Relaxed surfaces of RuBi15Sb16Sc32 (Pm-3m)

Miller indices refer to the conventional cell with roughly a = 11.8 Å. A slab's termination, or an adsorbate's site, needn't be the most stable one. Unless it was free, the lattice is the bulk crystal's, which may come from another functional.

A (100) slab (15 Bi, 1 Ru, 16 Sb and 32 Sc atoms), relaxed in RPBE with the first 32 atoms held:
64
Lattice="12.0095 0 0 0 12.0095 0 0 0 24.2123" pbc="T T F"
Sc 0 0 10.147
Bi 3.004 0 10.454
Sc 6.005 0 10.465
Bi 9.006 0 10.454
Bi 0 3.004 10.454
Sc 3.045 3.045 10.495
Sb 6.005 3.005 10.455
Sc 8.964 3.045 10.495
Sc 0 6.005 10.465
Sb 3.005 6.005 10.455
Sc 6.005 6.005 10.458
Sb 9.004 6.005 10.455
Bi 0 9.006 10.454
Sc 3.045 8.964 10.495
Sb 6.005 9.004 10.455
Sc 8.964 8.964 10.495
Bi 0 0 13.455
Sc 3.015 0 13.455
Sb 6.005 0 13.455
Sc 8.994 0 13.455
Sc 0 3.015 13.455
Sb 3.005 3.005 13.455
Sc 6.005 3.008 13.455
Sb 9.004 3.005 13.455
Sb 0 6.005 13.455
Sc 3.008 6.005 13.455
Sb 6.005 6.005 13.455
Sc 9.002 6.005 13.455
Sc 0 8.994 13.455
Sb 3.005 9.004 13.455
Sc 6.005 9.002 13.455
Sb 9.004 9.004 13.455
Bi 2.983 2.983 7.187
Bi 9.027 2.983 7.187
Bi 2.983 9.027 7.187
Bi 9.027 9.027 7.187
Ru 0 0 7.281
Bi 6.005 0 7.318
Bi 0 6.005 7.318
Sb 6.005 6.005 7.387
Sc 2.581 0 7.618
Sc 9.428 0 7.618
Sc 0 2.581 7.618
Sc 6.005 3.005 7.593
Sc 3.005 6.005 7.593
Sc 9.004 6.005 7.593
Sc 6.005 9.004 7.593
Sc 0 9.428 7.618
Sc 6.005 0 16.304
Sc 3.05 3.05 16.314
Sc 8.96 3.05 16.314
Sc 0 6.005 16.304
Sc 6.005 6.005 16.294
Sc 3.05 8.96 16.314
Sc 8.96 8.96 16.314
Sc 0 0 16.365
Sb 6.005 3.011 16.536
Sb 3.011 6.005 16.536
Sb 8.999 6.005 16.536
Sb 6.005 8.999 16.536
Bi 3.015 0 16.67
Bi 8.994 0 16.67
Bi 0 3.015 16.67
Bi 0 8.994 16.67

A (100) slab (15 Bi, 1 Ru, 16 Sb and 32 Sc atoms), relaxed in RPBE with the first 32 atoms held:
64
Lattice="12.0095 0 0 0 12.0095 0 0 0 24.2123" pbc="T T F"
Bi 2.983 2.983 5.937
Bi 9.027 2.983 5.937
Bi 2.983 9.027 5.937
Bi 9.027 9.027 5.937
Ru 0 0 6.031
Bi 6.005 0 6.068
Bi 0 6.005 6.068
Sb 6.005 6.005 6.137
Sc 6.005 3.005 6.343
Sc 3.005 6.005 6.343
Sc 9.004 6.005 6.343
Sc 6.005 9.004 6.343
Sc 2.581 0 6.368
Sc 9.428 0 6.368
Sc 0 2.581 6.368
Sc 0 9.428 6.368
Sc 0 0 8.897
Bi 3.004 0 9.204
Sc 6.005 0 9.215
Bi 9.006 0 9.204
Bi 0 3.004 9.204
Sc 3.045 3.045 9.245
Sb 6.005 3.005 9.205
Sc 8.964 3.045 9.245
Sc 0 6.005 9.215
Sb 3.005 6.005 9.205
Sc 6.005 6.005 9.208
Sb 9.004 6.005 9.205
Bi 0 9.006 9.204
Sc 3.045 8.964 9.245
Sb 6.005 9.004 9.205
Sc 8.964 8.964 9.245
Bi 0 0 12.07
Sb 3.001 3.001 12.15
Sb 9.008 3.001 12.15
Sb 6.005 6.005 12.133
Sb 3.001 9.008 12.15
Sb 9.008 9.008 12.15
Sb 6.005 0 12.152
Sc 6.005 3.009 12.232
Sb 0 6.005 12.152
Sc 3.009 6.005 12.232
Sc 9 6.005 12.232
Sc 6.005 9 12.232
Sc 3.026 0 12.283
Sc 8.983 0 12.283
Sc 0 3.026 12.283
Sc 0 8.983 12.283
Sc 0 0 15.005
Sc 6.005 0 15.011
Sc 3.052 3.052 15.016
Sc 8.958 3.052 15.016
Sc 0 6.005 15.011
Sc 6.005 6.005 14.985
Sc 3.052 8.958 15.016
Sc 8.958 8.958 15.016
Sb 6.005 3.012 15.282
Sb 3.012 6.005 15.282
Sb 8.998 6.005 15.282
Sb 6.005 8.998 15.282
Bi 3.012 0 15.431
Bi 8.998 0 15.431
Bi 0 3.012 15.431
Bi 0 8.998 15.431

A (100) slab (15 Bi, 1 Ru, 16 Sb and 32 Sc atoms), relaxed in RPBE with the first 32 atoms held:
64
Lattice="12.0095 0 0 0 12.0095 0 0 0 24.2123" pbc="T T F"
Bi 3.015 0 6.292
Bi 8.994 0 6.292
Bi 0 3.015 6.292
Bi 0 8.994 6.292
Sb 6.005 3.011 6.427
Sb 3.011 6.005 6.427
Sb 8.999 6.005 6.427
Sb 6.005 8.999 6.427
Sc 0 0 6.597
Sc 3.05 3.05 6.648
Sc 8.96 3.05 6.648
Sc 3.05 8.96 6.648
Sc 8.96 8.96 6.648
Sc 6.005 0 6.658
Sc 0 6.005 6.658
Sc 6.005 6.005 6.668
Bi 0 0 9.508
Sc 3.015 0 9.508
Sb 6.005 0 9.508
Sc 8.994 0 9.508
Sc 0 3.015 9.508
Sb 3.005 3.005 9.508
Sc 6.005 3.008 9.508
Sb 9.004 3.005 9.508
Sb 0 6.005 9.508
Sc 3.008 6.005 9.508
Sb 6.005 6.005 9.508
Sc 9.002 6.005 9.508
Sc 0 8.994 9.508
Sb 3.005 9.004 9.508
Sc 6.005 9.002 9.508
Sb 9.004 9.004 9.508
Bi 2.993 0 12.45
Bi 9.016 0 12.45
Bi 0 2.993 12.45
Sc 3.043 3.043 12.52
Sb 6.005 3.002 12.457
Sc 8.966 3.043 12.52
Sb 3.002 6.005 12.457
Sc 6.005 6.005 12.533
Sb 9.008 6.005 12.457
Bi 0 9.016 12.45
Sc 3.043 8.966 12.52
Sb 6.005 9.008 12.457
Sc 8.966 8.966 12.52
Sc 6.005 0 12.563
Sc 0 6.005 12.563
Sc 0 0 13.111
Sc 2.668 0 15.321
Sc 9.341 0 15.321
Sc 0 2.668 15.321
Sc 6.005 3.005 15.332
Sc 3.005 6.005 15.332
Sc 9.005 6.005 15.332
Sc 6.005 9.005 15.332
Sc 0 9.341 15.321
Sb 6.005 6.005 15.568
Ru 0 0 15.685
Bi 6.005 0 15.669
Bi 0 6.005 15.669
Bi 2.989 2.989 15.773
Bi 9.021 2.989 15.773
Bi 2.989 9.021 15.773
Bi 9.021 9.021 15.773
